Relaxed structures from a DFT study of H2O adsorbed on hydroxylated α-Al2O3(0001), with 15.3 bridging OH per nm²

They can include metastable forms and reference structures, such as a clean host or a free molecule. Learned potentials proposed many of the starting structures, and made any amorphous part.

A slab (Al49H23O85), relaxed in r2SCAN+rVV10 with the first 35 atoms held:
157
Lattice="12.5758 0 0 -6.2879 10.891 0 0 0 24" pbc="T T F"
Al 0.001 0 5
Al 8.085 1.556 5
Al 3.594 3.112 5
Al -0.897 4.668 5
Al 7.187 6.224 5
Al 2.696 7.78 5
Al -1.796 9.335 5
O 11.002 0.59 5.137
O 1.299 1.069 5.137
O 3.871 1.453 5.137
O 6.511 2.146 5.137
O 9.383 2.625 5.137
O -0.621 3.009 5.137
O 2.019 3.702 5.137
O 4.892 4.181 5.137
O 7.464 4.565 5.137
O -2.472 5.258 5.137
O 0.401 5.737 5.137
O 2.972 6.121 5.137
O 5.612 6.814 5.137
O -4.091 7.293 5.137
O -1.519 7.677 5.137
O 1.121 8.369 5.137
O 3.994 8.848 5.137
O 6.565 9.233 5.137
O -3.37 9.925 5.137
O -0.498 10.404 5.137
O 2.074 10.789 5.137
Al 5.391 1.038 6.002
Al 0.899 2.594 6.002
Al 8.984 4.149 6.002
Al 4.492 5.705 6.002
Al 0.001 7.261 6.002
Al -4.49 8.817 6.002
Al 3.594 10.373 6.002
Al 2.696 0.519 6.281
Al 10.781 2.074 6.281
Al 6.288 3.633 6.282
Al 1.797 5.187 6.281
Al -2.694 6.742 6.281
Al 5.391 8.298 6.283
Al 0.898 9.855 6.281
O 4.275 0.066 7.279
O 6.788 0.561 7.279
O 9.598 0.932 7.28
O -0.213 1.618 7.281
O 2.3 2.116 7.28
O 5.105 2.491 7.279
O 7.869 3.178 7.28
O 10.384 3.668 7.274
O 0.618 4.043 7.28
O 3.374 4.737 7.283
O 5.888 5.229 7.277
O 8.701 5.6 7.278
O -1.113 6.286 7.279
O 1.399 6.784 7.281
O 4.204 7.157 7.282
O 6.972 7.844 7.281
O -3.09 8.336 7.278
O -0.285 8.712 7.28
O 2.476 9.404 7.282
O 4.992 9.893 7.278
O -4.772 10.266 7.279
Al -0.896 4.662 8.146
Al 8.085 1.558 8.15
Al 3.595 3.116 8.154
Al 7.187 6.221 8.154
Al 2.693 7.783 8.153
Al -1.797 9.337 8.152
Al -6.283 10.885 8.151
Al 5.39 1.043 8.609
Al 0.906 2.587 8.615
Al 8.98 4.149 8.608
Al 4.486 5.713 8.614
Al 0 7.258 8.607
Al -4.49 8.811 8.613
Al 3.59 10.377 8.611
O 8.354 0.135 9.465
O 11.191 0.472 9.467
O 1.124 0.958 9.47
O 3.875 1.667 9.467
O 6.692 2.047 9.471
O 9.206 2.518 9.458
O -0.619 3.218 9.46
O 2.209 3.584 9.477
O 4.7 4.081 9.462
O 7.464 4.798 9.456
O -2.284 5.13 9.463
O 0.212 5.625 9.465
O 2.959 6.351 9.479
O 5.795 6.709 9.467
O 8.305 7.184 9.47
O -1.517 7.878 9.467
O 1.297 8.268 9.468
O 3.806 8.746 9.463
O 6.567 9.453 9.463
O -3.18 9.796 9.468
O -0.693 10.302 9.464
Al 2.714 0.501 10.39
Al 10.786 2.055 10.388
Al 6.292 3.664 10.394
Al 1.789 5.185 10.384
Al -2.688 6.714 10.39
Al 5.391 8.299 10.392
Al 0.888 9.885 10.379
Al -0.007 0.014 10.723
Al 8.078 1.605 10.719
Al 3.605 3.109 10.725
Al -0.919 4.641 10.713
Al 7.173 6.255 10.732
Al 2.672 7.825 10.723
Al -1.806 9.298 10.726
O 6.87 0.532 11.6
O 9.598 1.087 11.566
O -0.413 1.531 11.628
O 2.485 1.99 11.625
O 5.139 2.787 11.635
O 7.682 3.126 11.605
O 10.533 3.524 11.606
H 8.423 3.753 11.638
O 0.632 4.228 11.57
O 3.2 4.675 11.604
O 6.02 5.15 11.579
H 3.967 5.279 11.595
O 8.711 5.75 11.564
O -1.327 6.148 11.639
O 1.48 6.735 11.61
O 4.198 7.336 11.573
O 6.766 7.774 11.63
O -2.922 8.178 11.616
O -0.254 9.015 11.624
O 2.267 9.364 11.6
O 5.144 9.782 11.605
H 3.02 9.979 11.634
O -4.756 10.427 11.569
O -2.23 10.817 11.634
H 4.904 0.386 11.687
H 0.334 2.151 11.656
H -0.488 6.625 11.651
H 7.51 8.4 11.653
H 5.565 1.953 11.856
H 0.179 8.195 11.88
H 7.146 0.143 12.435
H -1.663 3.258 12.446
H 6.263 4.781 12.431
H 5.517 9.5 12.443
H 9.76 1.338 12.474
H 2.887 1.715 12.453
H 0.77 4.439 12.501
H 8.877 5.989 12.475
H 1.723 6.489 12.514
H 4.356 7.566 12.488
H -2.534 7.929 12.458
H -4.587 10.681 12.476
H 2.638 4.801 13.157
O 2.022 5.113 13.873
H 2.417 4.888 14.717

A slab (Al49H23O85), relaxed in r2SCAN+rVV10 with the first 35 atoms held:
157
Lattice="12.5758 0 0 -6.2879 10.891 0 0 0 24" pbc="T T F"
Al 0.001 0 5
Al 8.085 1.556 5
Al 3.594 3.112 5
Al -0.897 4.668 5
Al 7.187 6.224 5
Al 2.696 7.78 5
Al -1.796 9.335 5
O 11.002 0.59 5.137
O 1.299 1.069 5.137
O 3.871 1.453 5.137
O 6.511 2.146 5.137
O 9.383 2.625 5.137
O -0.621 3.009 5.137
O 2.019 3.702 5.137
O 4.892 4.181 5.137
O 7.464 4.565 5.137
O -2.472 5.258 5.137
O 0.401 5.737 5.137
O 2.972 6.121 5.137
O 5.612 6.814 5.137
O -4.091 7.293 5.137
O -1.519 7.677 5.137
O 1.121 8.369 5.137
O 3.994 8.848 5.137
O 6.565 9.233 5.137
O -3.37 9.925 5.137
O -0.498 10.404 5.137
O 2.074 10.789 5.137
Al 5.391 1.038 6.002
Al 0.899 2.594 6.002
Al 8.984 4.149 6.002
Al 4.492 5.705 6.002
Al 0.001 7.261 6.002
Al -4.49 8.817 6.002
Al 3.594 10.373 6.002
Al 2.696 0.519 6.281
Al 10.78 2.075 6.281
Al 6.29 3.631 6.281
Al 1.797 5.187 6.28
Al -2.694 6.743 6.281
Al 5.391 8.299 6.282
Al 0.899 9.855 6.281
O 4.276 0.065 7.279
O 6.789 0.559 7.277
O 9.598 0.933 7.279
O -0.216 1.622 7.282
O 2.296 2.117 7.277
O 5.107 2.489 7.277
O 7.869 3.177 7.281
O 10.382 3.671 7.278
O 0.615 4.045 7.279
O 3.377 4.734 7.279
O 5.89 5.227 7.279
O 8.699 5.6 7.28
O -1.114 6.289 7.28
O 1.4 6.782 7.279
O 4.208 7.156 7.28
O 6.97 7.845 7.281
O -3.092 8.338 7.278
O -0.283 8.712 7.279
O 2.479 9.4 7.28
O 4.993 9.894 7.279
O -4.775 10.268 7.279
Al 3.596 3.11 8.142
Al -0.898 4.666 8.15
Al 0.003 -0.001 8.152
Al 8.085 1.555 8.152
Al 7.188 6.222 8.154
Al 2.696 7.779 8.15
Al -1.796 9.335 8.152
Al 5.388 1.038 8.612
Al 0.896 2.594 8.613
Al 8.978 4.15 8.614
Al 4.492 5.705 8.61
Al -0.004 7.264 8.611
Al -4.493 8.818 8.613
Al 3.591 10.374 8.612
O 8.361 0.12 9.464
O 11.187 0.478 9.469
O 1.113 0.965 9.468
O 3.862 1.674 9.453
O 6.695 2.034 9.466
O 9.199 2.52 9.466
O -0.621 3.234 9.465
O 2.203 3.596 9.469
O 4.704 4.075 9.463
O 7.459 4.787 9.467
O -2.289 5.146 9.468
O 0.213 5.634 9.466
O 2.973 6.34 9.469
O 5.795 6.701 9.47
O 8.297 7.187 9.467
O -1.521 7.9 9.464
O 1.306 8.257 9.468
O 3.808 8.743 9.466
O 6.565 9.456 9.465
O -3.187 9.813 9.468
O -0.683 10.299 9.464
Al 2.696 0.517 10.399
Al 10.781 2.073 10.388
Al 6.289 3.624 10.402
Al 1.791 5.187 10.382
Al -2.695 6.742 10.389
Al 5.394 8.297 10.386
Al 0.9 9.854 10.389
Al 12.555 0.021 10.724
Al 8.063 1.577 10.723
Al 3.58 3.116 10.699
Al -0.922 4.688 10.72
Al 7.164 6.239 10.727
Al 2.676 7.803 10.72
Al -1.818 9.357 10.722
O 6.938 0.443 11.606
O 9.605 1.099 11.568
O -0.422 1.543 11.629
O 2.448 2.012 11.604
O 5.112 2.655 11.554
O 7.666 3.098 11.628
O -2.042 3.555 11.612
H 8.417 3.715 11.65
O 0.624 4.221 11.574
O 3.195 4.657 11.637
O 6.029 5.113 11.607
H 3.951 5.275 11.607
O 8.707 5.765 11.568
O -1.32 6.209 11.629
O 1.551 6.667 11.605
H -0.573 6.831 11.647
O 4.213 7.322 11.572
O 6.764 7.763 11.63
O -2.945 8.224 11.607
O -0.278 8.878 11.57
O 2.273 9.319 11.63
O 5.143 9.776 11.611
O -4.77 10.44 11.575
O -2.221 10.876 11.624
H 4.81 0.611 11.658
H 0.336 2.152 11.651
H 7.518 8.376 11.652
H 3.022 9.939 11.653
H 7.317 0.173 12.445
H -1.645 3.266 12.436
H 1.933 6.406 12.445
H -2.558 7.944 12.44
H 5.548 9.494 12.435
H 9.769 1.359 12.474
H 2.801 1.797 12.473
H 5.193 2.847 12.492
H 0.749 4.505 12.479
H 6.374 4.814 12.452
H 8.875 6.012 12.476
H 4.38 7.606 12.47
H -0.119 9.152 12.473
H -4.596 10.708 12.477
H 3.458 3.994 13.25
O 3.772 3.423 13.988
H 3.781 3.976 14.772

A slab (Al49H23O85), relaxed in r2SCAN+rVV10 with the first 35 atoms held:
157
Lattice="12.5758 0 0 -6.2879 10.891 0 0 0 24" pbc="T T F"
Al 0.001 0 5
Al 8.085 1.556 5
Al 3.594 3.112 5
Al -0.897 4.668 5
Al 7.187 6.224 5
Al 2.696 7.78 5
Al -1.796 9.335 5
O 11.002 0.59 5.137
O 1.299 1.069 5.137
O 3.871 1.453 5.137
O 6.511 2.146 5.137
O 9.383 2.625 5.137
O -0.621 3.009 5.137
O 2.019 3.702 5.137
O 4.892 4.181 5.137
O 7.464 4.565 5.137
O -2.472 5.258 5.137
O 0.401 5.737 5.137
O 2.972 6.121 5.137
O 5.612 6.814 5.137
O -4.091 7.293 5.137
O -1.519 7.677 5.137
O 1.121 8.369 5.137
O 3.994 8.848 5.137
O 6.565 9.233 5.137
O -3.37 9.925 5.137
O -0.498 10.404 5.137
O 2.074 10.789 5.137
Al 5.391 1.038 6.002
Al 0.899 2.594 6.002
Al 8.984 4.149 6.002
Al 4.492 5.705 6.002
Al 0.001 7.261 6.002
Al -4.49 8.817 6.002
Al 3.594 10.373 6.002
Al 2.695 0.52 6.281
Al 10.78 2.075 6.28
Al 6.288 3.631 6.282
Al 1.798 5.187 6.281
Al -2.694 6.742 6.281
Al 5.391 8.298 6.281
Al 0.899 9.854 6.28
O 4.275 0.066 7.282
O 6.788 0.559 7.278
O 9.597 0.933 7.278
O -0.217 1.621 7.279
O 2.298 2.115 7.277
O 5.105 2.488 7.281
O 7.868 3.177 7.281
O 10.381 3.671 7.278
O 0.614 4.045 7.277
O 3.378 4.733 7.28
O 5.891 5.226 7.279
O 8.7 5.601 7.279
O -1.114 6.289 7.28
O 1.399 6.783 7.278
O 4.209 7.156 7.279
O 6.971 7.845 7.281
O -3.092 8.339 7.28
O -0.283 8.713 7.279
O 2.479 9.4 7.28
O 4.992 9.894 7.277
O -4.773 10.267 7.28
Al -1.795 9.335 8.146
Al 0.001 -0.001 8.152
Al 8.086 1.554 8.15
Al 3.592 3.112 8.154
Al -0.897 4.666 8.15
Al 7.188 6.223 8.152
Al 2.698 7.777 8.15
Al 5.385 1.04 8.611
Al 0.896 2.594 8.611
Al 8.98 4.15 8.612
Al 4.49 5.704 8.613
Al 0 7.26 8.609
Al -4.493 8.82 8.614
Al 3.593 10.373 8.61
O 8.361 0.121 9.462
O 11.185 0.476 9.466
O 1.108 0.961 9.459
O 3.865 1.671 9.47
O 6.694 2.033 9.469
O 9.196 2.52 9.465
O -0.623 3.234 9.461
O 2.205 3.594 9.46
O 4.705 4.074 9.468
O 7.462 4.789 9.465
O -2.289 5.146 9.468
O 0.214 5.633 9.466
O 2.972 6.344 9.463
O 5.797 6.701 9.468
O 8.3 7.19 9.468
O -1.52 7.899 9.461
O 1.307 8.256 9.466
O 3.808 8.743 9.466
O 6.562 9.454 9.462
O -3.184 9.815 9.478
O -0.683 10.299 9.467
Al 2.681 0.521 10.396
Al 10.782 2.072 10.384
Al 6.289 3.629 10.39
Al 1.799 5.183 10.385
Al -2.695 6.74 10.386
Al 5.392 8.297 10.388
Al 0.907 9.852 10.381
Al 12.556 0.018 10.724
Al 8.064 1.578 10.722
Al 3.57 3.127 10.729
Al -0.921 4.687 10.721
Al 7.164 6.245 10.724
Al 2.675 7.797 10.722
Al -1.807 9.344 10.71
O 6.941 0.441 11.61
H 4.853 0.618 11.613
O 9.604 1.098 11.567
O -0.425 1.544 11.62
O 2.429 2.006 11.578
H 0.333 2.153 11.635
O 5.115 2.649 11.566
O 7.663 3.097 11.629
O -2.046 3.555 11.61
O 0.62 4.215 11.568
O 3.17 4.651 11.629
O 6.039 5.111 11.611
O 8.707 5.772 11.57
O -1.32 6.211 11.627
O 1.551 6.666 11.611
H -0.562 6.82 11.643
O 4.215 7.321 11.568
O 6.763 7.766 11.629
O -2.931 8.23 11.618
O -0.267 8.871 11.559
O 2.275 9.32 11.627
O 5.14 9.778 11.611
H 3.031 9.932 11.649
O -4.77 10.445 11.576
O -2.179 10.878 11.631
H 8.418 3.71 11.652
H 3.925 5.264 11.651
H 7.51 8.389 11.655
H 7.348 0.151 12.43
H -1.644 3.264 12.432
H 6.428 4.823 12.439
H 1.954 6.374 12.432
H -2.525 7.921 12.432
H 5.537 9.501 12.44
H 9.777 1.356 12.471
H 2.597 1.815 12.507
H 5.267 2.882 12.481
H 0.783 4.475 12.473
H 8.869 6.031 12.476
H 4.386 7.582 12.472
H -0.075 9.104 12.466
H -4.634 10.681 12.5
H 3.514 0.118 13.169
O 2.91 0.413 13.904
H 3.284 0.101 14.73
